Relaxed structures: Ir(111) on TiO2-ended SrTiO3(001) (cubic perovskite structure)

The metal film is strained to fit the substrate, and the learned potential PET-MAD placed it. DFT then relaxed the substrate's upper half and the film's two nearest planes, with the rest of the film rigid.

The substrate's slab alone (45 O, 15 Sr and 15 Ti atoms), relaxed in r2SCAN+rVV10:
75
Lattice="3.8971 3.8971 0 -11.6912 7.7941 0 0 0 29.8243" pbc="T T F"
O -1.949 1.948 5.5
O 1.948 1.948 5.5
O -5.846 5.846 5.5
O -1.949 5.846 5.5
O -5.846 9.743 5.5
Sr 0.001 0.001 5.688
Sr -3.896 3.898 5.688
Sr 0.001 3.898 5.688
Sr -7.793 7.795 5.688
Sr -3.896 7.795 5.688
Ti -1.947 1.949 7.401
O 0 1.949 7.447
Ti 1.95 1.949 7.401
O -5.844 3.897 7.447
O -1.947 3.897 7.447
O 1.95 3.897 7.447
O -7.794 5.846 7.447
Ti -5.844 5.846 7.401
O -3.897 5.846 7.447
Ti -1.947 5.846 7.401
O 0 5.846 7.447
O -9.741 7.794 7.447
O -5.844 7.794 7.447
O -7.794 9.743 7.447
Ti -5.844 9.743 7.401
Sr 0 0 9.417
O -1.949 1.948 9.417
O 1.949 1.949 9.417
Sr -3.897 3.897 9.417
Sr 0 3.897 9.417
O -5.846 5.846 9.417
O -1.949 5.846 9.417
Sr -7.794 7.794 9.417
Sr -3.897 7.794 9.417
O -5.846 9.743 9.417
Ti -1.969 1.927 11.332
Ti 1.929 1.929 11.331
O 1.961 3.908 11.348
Ti -5.866 5.824 11.331
Ti -1.968 5.823 11.331
Ti -5.866 9.722 11.331
O -7.783 9.756 11.347
O 0.011 1.962 11.355
O -5.834 3.908 11.352
O -1.935 3.908 11.352
O -7.784 5.86 11.352
O -3.887 5.858 11.353
O 0.009 5.861 11.351
O -9.729 7.805 11.355
O -5.832 7.804 11.351
O -1.939 1.961 13.313
O 1.971 1.971 13.313
O -5.834 5.859 13.314
O -1.935 5.858 13.315
O -5.836 9.751 13.313
Sr -3.917 3.878 13.422
Sr -0.016 3.88 13.423
Sr 3.882 3.882 13.426
Sr -7.811 7.775 13.418
Sr -3.915 7.774 13.42
Ti -9.783 9.695 15.149
Ti -1.993 1.901 15.153
O 0.041 1.986 15.231
O -5.814 3.937 15.241
O -1.912 3.938 15.244
O 1.985 3.94 15.247
Ti -5.892 5.797 15.15
Ti -1.993 5.797 15.151
O -7.755 5.882 15.241
O -3.859 5.878 15.241
O 0.039 5.884 15.242
O -9.708 7.835 15.232
O -5.813 7.837 15.244
Ti -5.892 9.692 15.151
O -7.756 9.781 15.247

The substrate's slab alone (45 O, 15 Sr and 15 Ti atoms), relaxed in r2SCAN+rVV10:
75
Lattice="3.8971 3.8971 0 -11.6912 7.7941 0 0 0 29.8243" pbc="T T F"
O -1.949 1.948 5.5
O 1.948 1.948 5.5
O -5.846 5.846 5.5
O -1.949 5.846 5.5
O -5.846 9.743 5.5
Sr 0.001 0.001 5.688
Sr -3.896 3.898 5.688
Sr 0.001 3.898 5.688
Sr -7.793 7.795 5.688
Sr -3.896 7.795 5.688
Ti -1.947 1.949 7.401
O 0 1.949 7.447
Ti 1.95 1.949 7.401
O -5.844 3.897 7.447
O -1.947 3.897 7.447
O 1.95 3.897 7.447
O -7.794 5.846 7.447
Ti -5.844 5.846 7.401
O -3.897 5.846 7.447
Ti -1.947 5.846 7.401
O 0 5.846 7.447
O -9.741 7.794 7.447
O -5.844 7.794 7.447
O -7.794 9.743 7.447
Ti -5.844 9.743 7.401
Sr 0 0 9.417
O -1.949 1.948 9.417
O 1.949 1.949 9.417
Sr -3.897 3.897 9.417
Sr 0 3.897 9.417
O -5.846 5.846 9.417
O -1.949 5.846 9.417
Sr -7.794 7.794 9.417
Sr -3.897 7.794 9.417
O -5.846 9.743 9.417
Ti -1.934 1.936 11.333
Ti -5.832 5.833 11.334
Ti -1.934 5.833 11.333
Ti -9.729 9.73 11.333
Ti -5.832 9.73 11.333
O -0.007 1.956 11.353
O -5.855 3.903 11.353
O -1.958 3.903 11.353
O 1.94 3.903 11.353
O -7.801 5.853 11.353
O -3.904 5.853 11.353
O -0.007 5.853 11.353
O -9.752 7.8 11.353
O -5.855 7.8 11.353
O -7.801 9.75 11.353
O -1.961 1.96 13.315
O 1.936 1.96 13.315
O -5.858 5.858 13.315
O -1.961 5.858 13.315
O -5.858 9.755 13.315
Sr -3.88 3.88 13.422
Sr 0.018 3.88 13.422
Sr -7.777 7.777 13.422
Sr -3.88 7.777 13.422
Sr -7.777 11.674 13.422
Ti -1.9 1.9 15.153
O -0.041 1.986 15.244
O -5.883 3.938 15.244
O -1.986 3.938 15.244
O 1.911 3.938 15.244
Ti -5.797 5.797 15.153
Ti -1.9 5.797 15.153
O -7.836 5.883 15.244
O -3.939 5.883 15.244
O -0.041 5.883 15.244
O -9.78 7.835 15.244
O -5.883 7.835 15.244
Ti -9.694 9.694 15.153
Ti -5.797 9.694 15.153
O -7.836 9.78 15.244

The strained film alone (48 Ir atoms), relaxed in r2SCAN+rVV10:
48
Lattice="3.8971 3.8971 0 -11.6912 7.7941 0 0 0 29.8243" pbc="T T F"
Ir -1.264 1.853 17.584
Ir 0.684 3.801 17.584
Ir -1.914 4.451 17.584
Ir -4.512 5.1 17.584
Ir -7.11 5.75 17.584
Ir 0.035 6.399 17.584
Ir -2.563 7.049 17.584
Ir -5.161 7.698 17.584
Ir -7.759 8.348 17.584
Ir -10.357 8.997 17.584
Ir -5.811 10.296 17.584
Ir -8.409 10.946 17.584
Ir -0.165 0.761 19.765
Ir 1.783 2.709 19.765
Ir -0.815 3.359 19.765
Ir -3.413 4.008 19.765
Ir -6.011 4.658 19.765
Ir 1.134 5.307 19.765
Ir -1.464 5.957 19.765
Ir -4.062 6.606 19.765
Ir -6.66 7.256 19.765
Ir -9.258 7.905 19.765
Ir -4.712 9.204 19.765
Ir -7.31 9.854 19.765
Ir 0.28 2.262 21.943
Ir -2.318 2.912 21.943
Ir -4.916 3.561 21.943
Ir 2.228 4.21 21.943
Ir -0.37 4.86 21.943
Ir -2.968 5.51 21.943
Ir -5.566 6.159 21.943
Ir -8.164 6.809 21.943
Ir -10.762 7.458 21.943
Ir -3.618 8.108 21.943
Ir -6.216 8.757 21.943
Ir -8.814 9.407 21.943
Ir -1.236 1.829 24.157
Ir 0.713 3.777 24.157
Ir -1.885 4.427 24.157
Ir -4.483 5.077 24.157
Ir -7.081 5.726 24.157
Ir 0.063 6.375 24.157
Ir -2.535 7.025 24.157
Ir -5.133 7.674 24.157
Ir -7.731 8.324 24.157
Ir -10.329 8.974 24.157
Ir -5.783 10.273 24.157
Ir -8.381 10.922 24.157
